Relaxed structures from a DFT study of a Si dangling bond (backed by two Si and one O) near the interface of Al2O3 on Si(001)

They can include metastable forms and reference structures, such as a clean host or a free molecule. Learned potentials proposed many of the starting structures, and made any amorphous part.

A reaction's end (Al54H4O93Si104), relaxed in HSE06:
255
Lattice="10.8885 0 0 0 10.8885 0 0.0498 0.3116 31.9149" pbc="T T T"
O 1.424 4.229 0.089
O 4.015 7.092 0.133
Si 0.219 5.291 0.547
Si 5.093 5.926 0.539
Si 5.997 10.426 0.509
Si 8.366 2.583 0.556
Si 10.69 0.46 0.686
Si 2.542 3.184 0.729
Si 3.022 8.25 0.735
Si 7.727 8.768 0.671
Si 6.861 1.339 1.847
Si 1.368 6.957 1.827
Si 9.546 4.169 1.894
Si 6.787 6.978 1.858
Si 9.489 9.71 1.895
Si 1.414 1.553 1.991
Si 4.1 4.342 1.991
Si 4.298 9.68 2.01
Si 2.834 0.157 3.25
Si 5.511 2.841 3.159
Si 8.19 5.596 3.178
Si 0.025 8.322 3.185
Si 10.88 2.865 3.342
Si 2.703 5.661 3.322
Si 8.2 0.145 3.357
Si 5.53 8.275 3.386
Si 4.151 1.544 4.607
Si 6.847 4.22 4.556
Si 9.549 6.965 4.571
Si 1.411 9.676 4.564
Si 9.554 1.507 4.698
Si 1.377 4.253 4.655
Si 4.097 6.963 4.685
Si 6.875 9.65 4.713
Si 0.066 0.132 5.972
Si 5.486 0.166 5.996
Si 2.766 2.881 5.974
Si 8.185 2.898 5.992
Si 0.015 5.622 5.979
Si 5.485 5.566 5.957
Si 2.742 8.342 5.992
Si 8.24 8.291 6.02
Si 1.41 1.505 7.337
Si 4.129 4.232 7.331
Si 9.556 4.253 7.346
Si 6.843 6.928 7.34
Si 1.393 6.972 7.349
Si 4.11 9.691 7.349
Si 9.604 9.674 7.347
Si 6.845 1.526 7.362
Si 2.754 0.148 8.713
Si 8.235 0.153 8.693
Si 0.033 2.869 8.688
Si 5.475 2.89 8.703
Si 2.776 5.599 8.684
Si 8.206 5.597 8.717
Si 0.054 8.333 8.717
Si 5.483 8.312 8.688
Si 4.12 1.516 10.04
Si 1.404 4.236 10.03
Si 6.868 9.672 10.038
Si 9.573 1.512 10.088
Si 6.848 4.234 10.069
Si 4.136 6.947 10.068
Si 9.567 6.987 10.054
Si 1.396 9.682 10.096
Si 5.525 0.183 11.362
Si 2.745 2.854 11.387
Si 8.179 2.863 11.438
Si 0.048 5.619 11.367
Si 5.537 5.619 11.44
Si 2.764 8.3 11.421
Si 8.213 8.326 11.437
Si 0.032 0.146 11.475
Si 4.163 4.183 12.691
Si 9.544 4.296 12.703
Si 4.188 9.692 12.67
Si 1.406 1.525 12.811
Si 6.833 1.489 12.834
Si 1.384 6.937 12.78
Si 9.524 9.687 12.849
Si 6.906 6.97 12.852
Si 2.825 5.525 14.006
Si 10.843 2.947 14.054
Si 5.532 8.426 14.099
Si 2.863 10.999 14.057
Si 5.453 2.87 14.161
Si 8.28 5.577 14.222
Si 10.881 8.28 14.161
Si 8.154 0.153 14.269
Si 4.158 6.972 15.259
Si 1.441 4.197 15.357
Si 1.447 9.675 15.357
Si 9.502 1.661 15.515
Si 6.838 4.2 15.528
Si 4.106 1.481 15.553
Si 9.603 6.947 15.681
Si 6.773 9.689 15.709
Si 0.472 0.611 16.393
Si 2.159 2.29 16.558
Si 5.702 5.908 16.64
Si 2.679 8.137 16.61
Si 0.523 5.81 16.756
Si 7.959 2.731 17.037
Si 7.979 8.109 17.02
Si 5.604 0.44 17.084
O 1.574 7.023 17.14
O 6.857 6.919 17.274
O 6.975 1.386 17.5
H 0.165 0.321 17.823
H 4.926 5.356 17.766
O 3.593 8.711 17.797
O 2.179 2.361 18.22
O 0.446 5.048 18.205
O 8.522 8.761 18.387
O 8.287 3.348 18.468
O 5.204 0.383 18.718
Al 1.067 3.628 19.247
Al 1.613 0.856 19.28
O 1.488 10.036 19.287
Al 7.032 0.892 19.401
Al 3.732 8.265 19.454
O 8.788 0.608 19.602
O 2.502 4.667 19.608
O 5.429 7.606 19.623
O 0.348 2.053 19.683
O 5.411 4.701 19.83
Al 1.162 6.046 19.755
O 7.92 5.609 19.863
Al 8.649 9.634 19.928
O 2.246 7.476 19.998
Al 7.641 3.773 20.142
Al 6.26 6.149 20.057
O 10.692 7.202 20.097
O 6.586 2.297 20.309
O 6.913 10.167 20.304
Al 4.45 0.218 20.402
Al 0.856 8.781 20.355
O 2.905 1.059 20.493
Al 9.837 1.598 20.627
Al 3.907 4.424 20.586
O 0.277 4.674 20.572
Al 9.123 6.629 20.704
O 4.29 9.413 20.681
O 10.168 9.62 20.81
Al 6.026 8.727 20.961
O 8.078 8.104 21.081
O 9.072 3.127 21.157
O 4.141 3.03 21.636
O 6.123 6.597 21.802
O 5.237 0.731 21.913
O 10.618 0.923 22.04
O 3.418 5.491 22.017
Al 2.821 1.899 22.054
Al 5.861 2.496 22.062
O 6.938 4.049 22.055
Al 10.444 4.436 22.143
O 1.377 9.198 22.114
O 9.092 5.688 22.231
O 1.54 3.11 22.382
Al 10.646 10.029 22.518
O 6.219 9.136 22.728
Al 4.666 6.46 22.761
O 7.371 1.666 22.906
Al 8.209 8.439 22.885
Al 6.671 10.928 22.905
Al 8.333 3.116 22.963
Al 2.182 4.638 22.982
O 0.728 5.599 23.054
Al 7.23 5.57 23.099
O 9.998 8.298 23.183
O 2.178 0.879 23.32
O 3.99 7.961 23.256
O 8.351 10.21 23.253
O 10.079 3.163 23.432
Al 2.432 8.759 23.407
Al 0.438 1.802 23.501
Al 10.911 6.985 23.945
O 5.301 2.728 23.971
O 5.495 5.563 23.996
O 7.66 7.146 23.957
O 10.751 10.816 24.242
O 7.971 4.347 24.304
Al 4.985 9.173 24.273
O 2.995 4.14 24.445
O 5.733 10.823 24.49
O 1.473 7.831 24.573
Al 4.76 4.198 24.71
O 3.203 9.747 24.718
Al 9.138 10.473 24.836
Al 2.151 0.435 25.077
Al 5.088 1.418 25.088
O 1.056 2.049 25.284
O 10.275 6.144 25.357
Al 8.885 5.061 25.589
Al 7.405 7.678 25.646
O 5.716 8.29 25.644
O 3.455 1.562 25.677
O 8.563 9.037 25.697
Al 2.341 3.135 25.848
O 8.546 0.587 26.189
Al 2.011 8.436 26.194
O 7.739 6.099 26.44
O 1.45 10.22 26.44
O 4.514 4.338 26.486
O 5.88 2.002 26.57
O 1.863 4.881 26.61
O 9.878 4.221 26.811
O 3.48 7.431 26.755
Al 0.287 5.744 26.921
Al 3.422 5.699 27.064
Al 7.361 1.361 27.189
O 0.81 7.518 27.18
Al 5.202 8.111 27.418
Al 8.237 9.755 27.353
O 2.775 2.869 27.716
Al 4.748 2.862 27.689
O 7.258 8.286 27.667
Al 0.424 10.86 27.749
O 9.947 9.726 27.942
Al 9.68 2.98 27.997
O 7.971 2.644 28.177
Al 7.629 6.588 28.165
O 7.065 10.881 28.229
O 10.628 1.523 28.331
O 5.668 6.54 28.259
O 4.704 9.421 28.386
O 9.444 6.894 28.537
Al 10.649 8.138 28.474
O 0.515 5.234 28.684
O 4.449 1.352 28.795
Al 1.917 4.2 28.79
O 3.338 5.271 28.836
O 1.809 10.953 28.942
Al 2.721 1.548 28.953
O 5.622 3.778 28.962
Al 5.468 10.746 29.135
O 7.974 5.227 29.289
Al 5.017 5.4 29.418
Al 7.306 3.638 29.535
Al 9.824 5.415 29.623
O 9.907 3.514 29.682
O 1.658 2.72 29.857
O 0.562 8.614 29.87
Al 10.874 2.09 30.172
Al 1.404 9.958 30.385
O 5.712 10.903 30.854
O 0.41 0.458 31.042
O 5.518 5.575 31.039
O 7.542 3.174 31.162
O 10.294 6.007 31.179
H 8.2 8.698 31.206
O 2.598 9.61 31.526
H 3.382 2.855 31.557
O 9.788 2.001 31.894

A reaction's end (Al54H4O93Si104), relaxed in HSE06:
255
Lattice="10.8885 0 0 0 10.8885 0 0.0498 0.3116 31.9149" pbc="T T T"
O 1.426 4.23 0.09
O 4.024 7.095 0.132
Si 0.222 5.292 0.545
Si 5.1 5.927 0.538
Si 6.002 10.425 0.511
Si 8.371 2.584 0.555
Si 10.696 0.463 0.684
Si 2.546 3.184 0.725
Si 3.028 8.251 0.733
Si 7.734 8.768 0.67
Si 6.868 1.339 1.846
Si 1.375 6.957 1.824
Si 9.553 4.169 1.895
Si 6.795 6.978 1.857
Si 9.498 9.711 1.893
Si 1.421 1.554 1.99
Si 4.107 4.341 1.987
Si 4.304 9.678 2.011
Si 2.842 0.158 3.249
Si 5.519 2.842 3.157
Si 8.198 5.598 3.178
Si 0.035 8.323 3.181
Si 10.889 2.865 3.342
Si 2.711 5.661 3.319
Si 8.21 0.146 3.355
Si 5.539 8.274 3.386
Si 4.161 1.544 4.605
Si 6.856 4.219 4.554
Si 9.56 6.966 4.568
Si 1.421 9.676 4.562
Si 9.564 1.507 4.697
Si 1.387 4.254 4.653
Si 4.106 6.96 4.684
Si 6.886 9.65 4.711
Si 0.077 0.132 5.97
Si 5.498 0.167 5.994
Si 2.778 2.882 5.971
Si 8.195 2.898 5.991
Si 0.027 5.625 5.977
Si 5.495 5.563 5.956
Si 2.753 8.342 5.99
Si 8.254 8.294 6.017
Si 1.423 1.505 7.332
Si 4.143 4.226 7.334
Si 9.568 4.255 7.342
Si 6.856 6.93 7.331
Si 1.406 6.971 7.349
Si 4.123 9.691 7.345
Si 9.618 9.674 7.349
Si 6.857 1.525 7.363
Si 2.768 0.149 8.708
Si 8.249 0.154 8.695
Si 0.047 2.871 8.681
Si 5.487 2.882 8.712
Si 2.793 5.598 8.682
Si 8.216 5.601 8.709
Si 0.07 8.333 8.72
Si 5.501 8.315 8.68
Si 1.421 4.233 10.024
Si 9.574 6.989 10.049
Si 6.881 9.672 10.039
Si 4.133 1.501 10.052
Si 9.587 1.52 10.084
Si 6.861 4.24 10.064
Si 4.161 6.947 10.058
Si 1.418 9.685 10.095
Si 5.539 0.166 11.384
Si 2.76 2.853 11.386
Si 8.195 2.877 11.432
Si 0.057 5.614 11.351
Si 5.553 5.621 11.442
Si 2.801 8.303 11.411
Si 8.222 8.327 11.438
Si 0.051 0.154 11.465
Si 4.184 4.178 12.69
Si 9.562 4.303 12.706
Si 1.409 6.939 12.737
Si 4.224 9.653 12.715
Si 1.427 1.522 12.811
Si 6.84 1.515 12.823
Si 9.537 9.7 12.832
Si 6.936 6.955 12.86
Si 2.805 5.5 13.98
Si 10.856 2.945 14.052
Si 0.038 8.293 14.106
Si 2.891 11 14.061
Si 8.171 0.19 14.24
Si 5.473 2.888 14.179
Si 8.31 5.583 14.234
Si 5.594 8.388 14.163
Si 4.046 7.014 15.22
Si 1.429 9.712 15.337
Si 1.44 4.196 15.366
Si 9.5 1.682 15.516
Si 6.847 4.234 15.539
Si 4.115 1.493 15.559
Si 9.673 6.988 15.629
Si 6.82 9.751 15.702
Si 0.46 0.628 16.39
H 4.597 6.295 16.541
Si 2.162 2.29 16.563
Si 2.617 8.188 16.611
Si 0.527 5.82 16.754
Si 7.952 2.741 17.034
Si 8.146 8.248 16.953
Si 5.606 0.452 17.09
O 7.043 7.047 17.061
Si 6.047 5.76 17.208
O 1.567 7.035 17.16
O 6.974 1.393 17.51
H 0.165 0.309 17.816
O 3.576 8.729 17.774
O 2.172 2.355 18.225
O 0.431 5.051 18.199
O 8.633 8.833 18.366
O 8.261 3.365 18.468
O 5.197 0.378 18.719
Al 1.046 3.626 19.245
Al 1.607 0.849 19.285
O 1.48 10.028 19.282
Al 7.023 0.881 19.412
Al 3.723 8.269 19.433
O 8.78 0.62 19.622
O 2.481 4.66 19.609
O 5.426 7.62 19.556
O 0.341 2.048 19.688
Al 1.147 6.044 19.76
O 5.378 4.621 19.918
O 7.878 5.612 19.852
Al 8.658 9.65 19.935
Al 6.182 6.11 19.964
O 2.237 7.474 19.986
O 10.676 7.197 20.102
Al 7.606 3.771 20.156
O 6.577 2.28 20.325
O 6.906 10.145 20.288
Al 0.848 8.776 20.357
Al 4.448 11.082 20.41
O 2.898 1.039 20.499
Al 9.829 1.606 20.641
Al 3.855 4.392 20.622
O 0.26 4.668 20.571
Al 9.091 6.627 20.688
O 4.289 9.386 20.683
O 10.171 9.626 20.82
Al 6.038 8.674 20.959
O 8.078 8.112 21.074
O 9.06 3.135 21.163
O 4.107 3.006 21.676
O 6.077 6.633 21.736
O 5.232 0.717 21.917
O 10.61 0.926 22.05
O 3.376 5.484 22.026
Al 2.793 1.874 22.063
Al 5.842 2.489 22.069
O 6.926 4.044 22.061
Al 10.41 4.432 22.137
O 1.373 9.193 22.116
O 9.061 5.688 22.216
O 1.52 3.094 22.398
Al 10.644 10.029 22.526
Al 4.644 6.462 22.729
O 6.22 9.13 22.728
O 7.357 1.661 22.915
Al 8.204 8.442 22.88
Al 6.662 10.92 22.906
Al 8.313 3.112 22.977
Al 2.151 4.627 22.999
O 0.697 5.588 23.057
Al 7.22 5.572 23.082
O 9.991 8.298 23.189
O 2.16 0.856 23.329
O 3.982 7.959 23.255
O 8.346 10.211 23.252
O 10.059 3.161 23.44
Al 2.425 8.754 23.41
Al 0.42 1.801 23.514
Al 10.902 6.985 23.948
O 7.644 7.144 23.944
O 5.299 2.729 23.98
O 5.483 5.562 23.956
O 10.74 10.814 24.25
O 7.957 4.355 24.305
Al 4.981 9.164 24.27
O 2.984 4.141 24.455
O 5.721 10.816 24.491
O 1.468 7.822 24.573
Al 4.755 4.206 24.701
O 3.193 9.731 24.733
Al 9.127 10.469 24.837
Al 2.141 0.427 25.084
Al 5.083 1.415 25.091
O 1.048 2.048 25.291
O 10.267 6.146 25.362
Al 8.878 5.06 25.59
Al 7.398 7.673 25.636
O 5.712 8.285 25.643
O 3.448 1.555 25.673
O 8.554 9.032 25.696
Al 2.34 3.127 25.851
O 8.536 0.582 26.191
Al 2.014 8.438 26.189
O 7.733 6.101 26.439
O 1.443 10.218 26.444
O 4.52 4.345 26.48
O 5.875 1.997 26.574
O 1.86 4.875 26.627
O 9.873 4.22 26.812
O 3.479 7.431 26.755
Al 0.282 5.748 26.924
Al 3.425 5.7 27.064
Al 7.355 1.359 27.194
O 0.81 7.52 27.178
Al 5.202 8.113 27.421
Al 8.23 9.752 27.354
O 2.784 2.867 27.712
Al 4.75 2.866 27.69
O 7.251 8.288 27.672
Al 0.419 10.86 27.752
O 9.941 9.726 27.941
Al 9.675 2.981 27.998
O 7.967 2.644 28.178
Al 7.626 6.591 28.164
O 7.063 10.88 28.234
O 10.623 1.524 28.332
O 5.665 6.54 28.259
O 4.699 9.422 28.387
O 9.442 6.897 28.535
Al 10.648 8.14 28.471
O 0.509 5.239 28.686
O 4.451 1.354 28.801
Al 1.914 4.206 28.772
O 3.339 5.271 28.835
O 1.809 10.957 28.941
Al 2.723 1.551 28.953
O 5.623 3.78 28.964
Al 5.466 10.746 29.137
O 7.973 5.229 29.288
Al 5.016 5.401 29.419
Al 7.306 3.641 29.537
Al 9.821 5.418 29.623
O 9.904 3.516 29.682
O 1.657 2.727 29.847
O 0.561 8.62 29.867
Al 10.876 2.094 30.168
Al 1.407 9.96 30.382
O 5.712 10.9 30.857
O 0.416 0.463 31.041
O 5.522 5.576 31.038
O 7.544 3.177 31.165
O 10.294 6.008 31.18
H 8.206 8.699 31.205
O 2.601 9.61 31.524
H 3.382 2.856 31.551
O 9.792 2.003 31.894
